Relaxed structures: Pbam PbZrO3(001) on P-4m2 AlInP2(100) [zincblende (110)]

1 cell of PbZrO3(001) on 3 of AlInP2(100), with [100] along [001]; the film is strained by +1.7% and −3.3% in the plane and +0.6% along its normal. The learned potential PET-MAD placed the film on the substrate, for up to three pairs of terminations. DFT then relaxed up to 6 Å on each side of the interface, with the rest of the substrate held and the rest of the film rigid, and the same atoms of each slab alone.

The strained slab of Pbam PbZrO3(001) alone (72 O, 24 Pb and 24 Zr atoms), relaxed in r2SCAN+rVV10:
120
Lattice="0 5.688 0 -11.9988 0 0 0 0 36" pbc="T T F"
O -11.367 0.653 6.549
O -5.131 0.816 6.529
O -11.126 3.502 6.51
O -5.357 3.656 6.521
O -8.246 0.737 6.946
Zr -6.627 2.105 6.894
Zr -0.623 2.223 6.885
O -2.242 3.59 6.939
Zr -3.869 4.948 6.885
Zr -9.861 5.056 6.894
O -2.249 0.746 7.161
O -8.244 3.58 7.176
Pb -3.558 2.029 8.7
Pb -9.554 2.294 8.72
Pb -6.933 4.873 8.718
Pb -0.929 5.141 8.685
O -6.372 2.174 8.835
O -0.385 2.168 8.829
O -10.117 4.981 8.834
O -4.109 5.011 8.83
O -2.247 0.742 10.416
O -8.245 3.583 10.418
O -8.244 0.738 10.674
O -2.247 3.582 10.712
Zr -6.731 2.132 10.912
Zr -0.733 2.186 10.903
Zr -9.758 5.036 10.911
Zr -3.754 4.981 10.903
O -11.382 0.565 11.205
O -5.11 0.913 11.209
O -11.111 3.411 11.213
O -5.378 3.757 11.209
O -1.12 1.873 12.949
Pb -3.758 1.967 12.947
O -7.126 2.435 12.949
O -9.371 4.739 12.949
Pb -6.684 4.803 12.948
O -3.372 5.293 12.949
Pb -9.797 2.372 12.952
Pb -0.719 5.197 12.953
O -11.404 0.538 14.741
O -5.087 0.943 14.739
O -11.088 3.386 14.731
O -5.406 3.787 14.732
Zr -6.746 2.118 15.014
Zr -0.738 2.201 15.015
Zr -3.752 4.969 15.014
Zr -9.743 5.051 15.015
O -8.244 0.74 15.209
O -2.247 3.583 15.186
O -2.247 0.741 15.427
O -8.248 3.583 15.429
Pb -3.676 1.936 17.069
O -0.371 2.053 17.069
O -6.35 2.307 17.069
Pb -9.705 2.407 17.073
Pb -6.776 4.764 17.066
O -10.145 4.864 17.07
O -4.124 5.114 17.069
Pb -0.802 5.235 17.073
O -2.251 0.745 18.712
O -8.245 3.588 18.71
O -8.249 0.745 18.929
O -2.243 3.587 18.951
Zr -6.747 2.119 19.124
Zr -0.738 2.201 19.124
Zr -3.751 4.968 19.124
Zr -9.742 5.052 19.125
O -11.408 0.534 19.395
O -5.092 0.939 19.401
O -11.085 3.383 19.407
O -5.4 3.781 19.409
O -1.12 1.873 21.189
Pb -3.758 1.967 21.187
Pb -9.797 2.372 21.192
O -7.126 2.435 21.189
O -9.371 4.739 21.189
Pb -6.684 4.803 21.188
Pb -0.719 5.197 21.193
O -3.372 5.293 21.189
O -11.404 0.538 22.981
O -5.087 0.943 22.978
O -11.088 3.386 22.971
O -5.406 3.787 22.972
Zr -6.746 2.118 23.254
Zr -0.738 2.201 23.254
Zr -3.752 4.969 23.254
Zr -9.743 5.051 23.255
O -8.244 0.74 23.449
O -2.247 3.583 23.426
O -2.247 0.741 23.667
O -8.248 3.583 23.669
Pb -3.676 1.939 25.293
O -0.359 2.05 25.31
O -6.354 2.284 25.309
Pb -9.681 2.394 25.306
Pb -6.806 4.774 25.294
O -10.138 4.888 25.31
O -4.133 5.112 25.31
Pb -0.804 5.239 25.302
O -2.252 0.747 26.814
O -8.241 3.593 26.812
O -8.258 0.753 27.329
O -2.242 3.587 27.334
Zr -6.719 2.158 27.378
Zr -0.719 2.17 27.379
Zr -9.772 5.013 27.379
Zr -3.774 5.004 27.379
O -11.543 0.364 27.663
O -4.96 1.106 27.669
O -10.949 3.209 27.669
O -5.532 3.95 27.676
O -1.276 1.776 29.351
O -7.282 2.55 29.352
O -9.209 4.62 29.351
O -3.205 5.399 29.351
Pb -3.572 1.913 29.472
Pb -9.578 2.416 29.483
Pb -6.913 4.748 29.484
Pb -0.914 5.261 29.479

The interface (15 Al, 15 In, 72 O, 30 P, 24 Pb and 24 Zr atoms), relaxed in r2SCAN+rVV10:
180
Lattice="0 5.688 0 -11.9988 0 0 0 0 57.6" pbc="T T F"
P -10.004 3.938 7.202
P -6.004 3.938 7.202
P -2.005 3.938 7.202
In -8.005 5.266 7.784
In -4.005 5.266 7.784
In -0.006 5.266 7.784
P -8 1.528 9.34
P -4 1.528 9.34
P 0 1.528 9.34
Al -9.998 2.82 9.291
Al -5.999 2.82 9.291
Al -1.999 2.82 9.291
P -9.998 4.105 11.333
P -5.998 4.105 11.333
P -1.999 4.105 11.333
In -11.997 5.67 11.38
In -7.997 5.67 11.38
In -3.997 5.67 11.38
P -7.999 1.55 13.348
P -4 1.55 13.348
P 0 1.55 13.348
Al -9.999 2.844 13.348
Al -5.999 2.844 13.348
Al -2 2.844 13.348
In -7.999 0 15.348
In -4 0 15.348
In 0 0 15.348
P -9.999 4.138 15.348
P -5.999 4.138 15.348
P -2 4.138 15.348
P -7.999 1.55 17.348
P -4 1.55 17.348
P 0 1.55 17.348
Al -9.999 2.844 17.348
Al -5.999 2.844 17.348
Al -2 2.844 17.348
In -7.999 0 19.348
In -4 0 19.348
In 0 0 19.348
P -9.999 4.138 19.348
P -5.999 4.138 19.348
P -2 4.138 19.348
P -8.016 1.59 21.294
Al -10.037 2.846 21.344
Al -5.979 2.818 21.325
P -3.984 1.53 21.365
P -0.002 1.516 21.401
Al -1.984 2.852 21.364
In -8.002 5.677 23.211
P -6.051 4.115 23.3
P -1.969 4.187 23.347
P -9.992 4.133 23.351
In -4.038 5.631 23.363
In -11.965 0.056 23.508
Al -6.172 2.777 25.245
P -4.099 1.594 25.253
Al -9.705 2.783 25.267
Al -2.111 2.887 25.327
P -7.95 1.204 25.367
P -11.986 1.642 25.536
O -2.408 3.871 26.749
O -9.375 3.537 26.921
O -6.234 3.446 26.958
Zr -7.859 5.019 27.574
Zr -4.82 1.906 27.75
Zr -10.817 2.156 27.927
Zr -1.623 5.206 27.943
O -6.191 0.556 28.033
O -9.326 0.617 28.074
O -3.075 0.936 28.144
O -0.067 3.717 28.383
O -0.165 0.814 28.664
O -7.796 4.598 29.625
Pb -7.796 2.128 29.704
O -4.66 2.627 29.705
O -2.215 4.705 29.832
Pb -1.741 2.285 29.893
O -10.163 2.388 29.888
Pb -10.709 5.033 29.86
Pb -4.744 4.964 29.948
O -0.206 0.733 31.581
O -6.48 1.018 31.554
O -0.258 3.572 31.625
O -5.965 3.92 31.791
O -3.336 0.723 31.9
Zr -10.719 2.233 31.896
Zr -4.801 2.172 31.856
Zr -7.715 4.971 31.868
Zr -1.716 5.067 31.871
O -9.127 3.554 32.191
O -9.232 0.733 32.273
O -3.231 3.579 32.272
Pb -7.759 1.914 33.911
O -11.129 2.014 33.914
O -5.108 2.264 33.914
Pb -1.786 2.385 33.918
Pb -4.66 4.774 33.914
O -1.355 4.891 33.914
O -7.334 5.145 33.914
Pb -10.689 5.245 33.918
O -9.228 0.738 35.555
O -3.235 3.583 35.557
O -3.226 0.737 35.796
O -9.233 3.583 35.774
Zr -4.735 2.118 35.969
Zr -10.726 2.202 35.97
Zr -7.731 4.957 35.969
Zr -1.722 5.038 35.969
O -0.393 3.372 36.24
O -6.075 3.777 36.246
O -0.07 0.533 36.252
O -6.383 0.931 36.254
O -10.355 1.889 38.034
Pb -7.668 1.953 38.032
Pb -1.703 2.347 38.038
O -4.355 2.443 38.034
O -2.104 4.711 38.034
Pb -4.742 4.805 38.032
Pb -10.78 5.21 38.037
O -8.11 5.273 38.034
O -0.073 0.536 39.816
O -6.389 0.937 39.817
O -0.389 3.376 39.826
O -6.071 3.781 39.823
Zr -4.736 2.119 40.099
Zr -10.727 2.201 40.1
Zr -7.73 4.956 40.099
Zr -1.722 5.038 40.099
O -3.231 0.733 40.271
O -9.228 3.578 40.294
O -9.232 0.733 40.513
O -3.231 3.579 40.511
Pb -7.759 1.914 42.151
O -11.129 2.014 42.154
O -5.108 2.264 42.154
Pb -1.786 2.385 42.158
Pb -4.66 4.774 42.153
O -1.355 4.891 42.154
O -7.334 5.145 42.154
Pb -10.689 5.245 42.158
O -9.228 0.738 43.795
O -3.235 3.583 43.796
O -3.226 0.737 44.036
O -9.233 3.583 44.014
Zr -4.735 2.118 44.209
Zr -10.726 2.202 44.21
Zr -7.731 4.957 44.209
Zr -1.722 5.038 44.209
O -0.07 0.533 44.492
O -6.383 0.931 44.493
O -0.393 3.372 44.48
O -6.075 3.777 44.486
O -10.392 1.858 46.277
Pb -7.69 1.97 46.261
Pb -1.701 2.336 46.259
O -4.382 2.463 46.274
O -2.064 4.693 46.278
Pb -4.758 4.82 46.26
Pb -10.756 5.188 46.261
O -8.079 5.302 46.272
O -11.936 0.339 48.137
O -6.48 1.097 48.089
O -0.507 3.188 48.123
O -5.961 3.952 48.114
Zr -4.691 2.138 48.358
Zr -10.688 2.179 48.364
Zr -7.762 4.99 48.359
Zr -1.767 5.011 48.364
O -3.227 0.731 48.51
O -9.245 3.604 48.517
O -9.202 0.763 48.763
O -3.228 3.577 48.766
O -11.278 1.936 50.341
O -5.297 2.379 50.333
O -1.175 4.771 50.342
O -7.163 5.237 50.336
Pb -7.518 1.791 50.408
Pb -1.501 2.518 50.39
Pb -4.942 4.63 50.385
Pb -10.951 5.364 50.375

The strained slab of Pbam PbZrO3(001) alone (72 O, 24 Pb and 24 Zr atoms), relaxed in r2SCAN+rVV10:
120
Lattice="0 5.688 0 -11.9988 0 0 0 0 38.4" pbc="T T F"
O -9.232 0.717 7.682
O -3.23 3.564 7.673
O -3.228 0.719 7.913
O -9.224 3.56 7.909
Zr -10.607 2.113 8.175
Zr -4.605 2.173 8.173
Zr -7.852 5.017 8.176
Zr -1.851 4.952 8.172
O -0.199 0.626 8.364
O -6.26 0.811 8.363
O -0.261 3.47 8.359
O -6.197 3.655 8.367
Pb -7.537 2.096 9.987
Pb -1.536 2.189 9.988
Pb -4.922 4.939 9.987
Pb -10.917 5.042 9.99
O -10.344 1.964 10.111
O -4.337 2.319 10.108
O -2.118 4.805 10.108
O -8.118 5.161 10.111
O -0.131 0.583 11.822
O -6.327 0.854 11.825
O -0.331 3.426 11.836
O -6.134 3.695 11.829
Zr -4.719 2.108 12.179
Zr -10.717 2.179 12.185
Zr -7.74 4.951 12.184
Zr -1.738 5.019 12.178
O -3.229 0.719 12.42
O -9.229 3.564 12.423
O -9.232 0.719 12.585
O -3.231 3.565 12.583
Pb -7.759 1.899 14.223
O -11.129 2 14.226
O -5.108 2.25 14.226
Pb -1.786 2.371 14.23
Pb -4.66 4.759 14.225
O -1.355 4.877 14.226
O -7.334 5.13 14.225
Pb -10.689 5.231 14.229
O -9.228 0.724 15.867
O -3.235 3.569 15.868
O -3.226 0.723 16.108
O -9.233 3.568 16.085
Zr -4.735 2.104 16.281
Zr -10.726 2.188 16.281
Zr -7.731 4.942 16.281
Zr -1.722 5.024 16.281
O -0.07 0.519 16.563
O -6.383 0.917 16.565
O -0.393 3.357 16.551
O -6.075 3.762 16.558
O -10.355 1.874 18.346
Pb -7.668 1.938 18.344
Pb -1.703 2.332 18.349
O -4.355 2.429 18.346
O -2.104 4.697 18.346
Pb -4.741 4.791 18.344
Pb -10.78 5.195 18.349
O -8.11 5.259 18.346
O -0.073 0.522 20.128
O -6.389 0.922 20.128
O -0.389 3.362 20.137
O -6.071 3.766 20.135
Zr -4.736 2.105 20.411
Zr -10.727 2.187 20.411
Zr -7.73 4.942 20.41
Zr -1.722 5.024 20.411
O -3.23 0.719 20.583
O -9.228 3.563 20.606
O -9.232 0.719 20.825
O -3.231 3.565 20.823
Pb -7.759 1.899 22.462
O -11.129 2 22.466
O -5.108 2.25 22.466
Pb -1.786 2.371 22.47
Pb -4.66 4.759 22.465
O -1.355 4.877 22.466
O -7.334 5.13 22.465
Pb -10.689 5.231 22.469
O -9.228 0.724 24.107
O -3.235 3.569 24.108
O -3.226 0.723 24.348
O -9.233 3.568 24.325
Zr -4.735 2.104 24.521
Zr -10.726 2.188 24.521
Zr -7.731 4.942 24.521
Zr -1.722 5.024 24.521
O -0.07 0.519 24.803
O -6.383 0.917 24.805
O -0.393 3.357 24.791
O -6.075 3.762 24.797
O -10.392 1.843 26.588
Pb -7.69 1.956 26.572
Pb -1.701 2.321 26.571
O -4.382 2.449 26.586
O -2.064 4.678 26.589
Pb -4.758 4.806 26.571
Pb -10.755 5.173 26.573
O -8.079 5.287 26.584
O -11.936 0.325 28.449
O -6.48 1.083 28.4
O -0.507 3.174 28.434
O -5.961 3.937 28.426
Zr -4.691 2.123 28.669
Zr -10.688 2.165 28.675
Zr -7.762 4.976 28.671
Zr -1.767 4.997 28.675
O -3.226 0.717 28.821
O -9.245 3.59 28.829
O -9.202 0.748 29.075
O -3.228 3.562 29.078
O -5.297 2.365 30.645
O -7.163 5.223 30.648
Pb -7.518 1.776 30.719
O -11.278 1.922 30.653
Pb -1.501 2.503 30.701
Pb -4.941 4.616 30.697
O -1.175 4.756 30.654
Pb -10.951 5.349 30.687

The interface (15 Al, 15 In, 72 O, 30 P, 24 Pb and 24 Zr atoms), relaxed in r2SCAN+rVV10:
180
Lattice="0 5.688 0 -11.9988 0 0 0 0 57.6" pbc="T T F"
P -8.002 1.447 7.091
P -4.002 1.447 7.091
P -0.003 1.447 7.091
Al -10.001 2.474 7.766
Al -6.002 2.474 7.766
Al -2.002 2.474 7.766
In -11.997 0.021 9.216
In -7.998 0.021 9.216
In -3.998 0.021 9.216
P -9.999 4.163 9.384
P -5.999 4.163 9.384
P -2 4.163 9.384
P -7.998 1.526 11.303
P -3.999 1.526 11.303
P 0.001 1.526 11.303
Al -9.998 2.829 11.361
Al -5.998 2.829 11.361
Al -1.999 2.829 11.361
In -7.999 0 13.332
In -4 0 13.332
In 0 0 13.332
P -9.999 4.138 13.332
P -5.999 4.138 13.332
P -2 4.138 13.332
P -7.999 1.55 15.332
P -4 1.55 15.332
P 0 1.55 15.332
Al -9.999 2.844 15.332
Al -5.999 2.844 15.332
Al -2 2.844 15.332
In -7.999 0 17.332
In -4 0 17.332
In 0 0 17.332
P -9.999 4.138 17.332
P -5.999 4.138 17.332
P -2 4.138 17.332
P -7.999 1.55 19.332
P -4 1.55 19.332
P 0 1.55 19.332
Al -9.999 2.844 19.332
Al -5.999 2.844 19.332
Al -2 2.844 19.332
In -4.05 0.003 21.33
P -9.961 4.14 21.31
P -2.022 4.175 21.271
In -11.977 5.65 21.297
In -7.976 0.054 21.406
P -6.021 4.115 21.37
Al -1.986 2.847 23.216
P -0.021 1.535 23.267
P -4.001 1.587 23.321
Al -10.023 2.828 23.292
P -7.988 1.589 23.474
Al -5.991 2.925 23.462
In -0.145 5.548 25.118
In -3.759 5.583 25.131
P -10.127 4.044 25.248
P -1.964 3.842 25.298
In -8.121 5.519 25.338
P -5.95 4.19 25.484
O -3.251 0.628 27.222
O -0.115 0.625 27.229
O -8.853 0.609 27.29
Zr -1.682 2.055 27.73
Zr -10.556 4.907 27.816
Zr -7.636 2.122 28.043
Zr -4.635 4.84 28.012
O -0.092 3.48 28.135
O -3.135 3.434 28.158
O -9.079 3.528 28.177
O -6.082 0.662 28.334
O -6.112 3.478 28.579
O -1.642 1.687 29.731
Pb -10.754 2.21 29.827
Pb -1.599 4.764 29.799
O -10.527 5.268 29.804
O -8.067 1.777 29.933
Pb -4.683 1.967 29.898
Pb -7.555 5 29.916
O -4.149 5.179 29.935
O -0.108 3.471 31.473
O -6.111 0.64 31.574
O -6.117 3.484 31.7
Zr -1.595 2.014 31.911
Zr -10.633 4.947 31.921
O -0.12 0.635 31.971
Zr -7.623 2.073 31.957
Zr -4.611 4.891 31.951
O -9.277 3.308 32.092
O -2.938 3.66 32.073
O -9 0.456 32.295
O -3.22 0.816 32.287
O -7.242 1.791 33.987
Pb -4.555 1.855 33.985
Pb -10.589 2.249 33.991
O -1.242 2.345 33.987
O -10.99 4.613 33.987
Pb -1.629 4.707 33.985
Pb -7.668 5.111 33.99
O -4.997 5.175 33.987
O -8.959 0.438 35.769
O -3.276 0.839 35.77
O -9.275 3.278 35.778
O -2.958 3.683 35.776
Zr -1.623 2.021 36.052
Zr -7.614 2.103 36.053
Zr -10.608 4.94 36.052
Zr -4.617 4.858 36.052
O -0.117 0.635 36.224
O -6.115 3.48 36.247
O -6.119 0.635 36.466
O -0.118 3.481 36.464
Pb -4.646 1.815 38.104
O -8.016 1.916 38.107
O -1.995 2.166 38.107
Pb -10.672 2.287 38.111
Pb -1.547 4.676 38.106
O -10.241 4.793 38.107
O -4.221 5.047 38.106
Pb -7.576 5.147 38.111
O -6.115 0.64 39.748
O -0.122 3.485 39.749
O -0.113 0.639 39.989
O -6.12 3.485 39.966
Zr -1.622 2.02 40.162
Zr -7.613 2.104 40.163
Zr -10.607 4.94 40.162
Zr -4.618 4.859 40.162
O -8.956 0.435 40.444
O -3.27 0.833 40.446
O -9.279 3.274 40.432
O -2.962 3.679 40.439
O -7.242 1.791 42.227
Pb -4.555 1.855 42.225
Pb -10.589 2.249 42.231
O -1.242 2.345 42.227
O -10.99 4.613 42.227
Pb -1.629 4.707 42.225
Pb -7.668 5.111 42.23
O -4.997 5.175 42.227
O -8.959 0.438 44.009
O -3.276 0.839 44.009
O -9.275 3.278 44.018
O -2.958 3.683 44.016
Zr -1.623 2.021 44.292
Zr -7.614 2.103 44.293
Zr -10.608 4.94 44.292
Zr -4.617 4.858 44.291
O -0.117 0.635 44.464
O -6.115 3.48 44.487
O -6.119 0.635 44.706
O -0.118 3.481 44.704
Pb -4.677 1.826 46.331
O -8.009 1.94 46.348
O -2.004 2.164 46.347
Pb -10.674 2.291 46.339
Pb -1.547 4.679 46.331
O -10.229 4.79 46.347
O -4.225 5.024 46.347
Pb -7.551 5.134 46.344
O -6.112 0.645 47.85
O -0.122 3.487 47.852
O -0.113 0.639 48.372
Zr -7.643 2.065 48.417
Zr -1.645 2.056 48.416
O -6.128 3.493 48.367
Zr -10.589 4.909 48.416
Zr -4.59 4.898 48.415
O -8.82 0.261 48.707
O -3.403 1.002 48.714
O -9.414 3.104 48.701
O -2.831 3.846 48.706
O -7.08 1.672 50.388
O -1.076 2.45 50.388
O -11.145 4.515 50.388
O -5.153 5.29 50.39
Pb -4.784 1.8 50.522
Pb -10.784 2.313 50.517
Pb -1.443 4.653 50.51
Pb -7.449 5.156 50.52
